Relaxed crystal structures

LiCu3O4 (C2/m), relaxed in r2SCAN+U:
{"group": "C2/m", "cell": {"a": 7.827, "b": 7.759, "c": 3.231, "beta": 127.79}, "sites": [["Li", "2b", 0, 0.5, 0], ["Cu", "2a", 0, 0, 0], ["Cu", "4e", 0.25, 0.25, 0], ["O", "4i", 0.2631, 0, 0.1279], ["O", "4g", 0, 0.2352, 0]]}

CuMnO2 (C2/c), relaxed in r2SCAN+U:
{"group": "C2/c", "cell": {"a": 11.463, "b": 3.142, "c": 5.193, "beta": 96.67}, "sites": [["Mn", "4c", 0.25, 0.25, 0], ["Cu", "4e", 0, 0.1702, 0.25], ["O", "8f", 0.3382, 0.6871, 0.2038]]}

CuMnO2 (C2/c), relaxed in r2SCAN+U:
{"group": "C2/c", "cell": {"a": 3.139, "b": 5.057, "c": 11.52, "beta": 93.54}, "sites": [["Mn", "4a", 0, 0, 0], ["Cu", "4e", 0, 0.3131, 0.25], ["O", "8f", 0.9789, 0.3196, 0.0898]]}

Cu2(BO3)(NO3) (C2), relaxed in r2SCAN+U:
{"group": "C2", "cell": {"a": 8.744, "b": 4.559, "c": 6.345, "beta": 126.37}, "sites": [["Cu", "4c", 0.2398, 0.5, 0.1815], ["B", "2a", 0, -0.0083, 0], ["N", "2b", 0, 0.5278, 0.5], ["O", "2a", 0, 0.2939, 0], ["O", "4c", 0.1327, 0.8474, -0.0101], ["O", "2b", 0, 0.2507, 0.5], ["O", "4c", 0.1431, 0.6615, 0.5512]]}

CuMnO2 (Pnma), relaxed in r2SCAN+U:
{"group": "Pnma", "cell": {"a": 5.191, "b": 11.39, "c": 3.141}, "sites": [["Mn", "4a", 0, 0, 0], ["Cu", "4c", 0.1838, 0.25, 0.4204], ["O", "8d", 0.1812, 0.0882, 0.4372]]}

Cu4BeO5 (I-4m2), relaxed in r2SCAN+U:
{"group": "I-4m2", "cell": {"a": 2.851, "c": 24.449}, "sites": [["Be", "2c", 0, 0.5, 0.25], ["Cu", "4f", 0, 0.5, 0.0532], ["Cu", "4f", 0, 0.5, 0.8397], ["O", "2a", 0, 0, 0], ["O", "4e", 0, 0, 0.1067], ["O", "4e", 0, 0, 0.2142]]}

CuBeO2 (P41212), relaxed in r2SCAN+U:
{"group": "P4_12_12", "cell": {"a": 4.75, "c": 6.301}, "sites": [["Be", "4a", 0.178, 0.178, 0], ["Cu", "4a", 0.7758, 0.7758, 0], ["O", "8b", 0.3334, 0.2776, 0.7837]]}
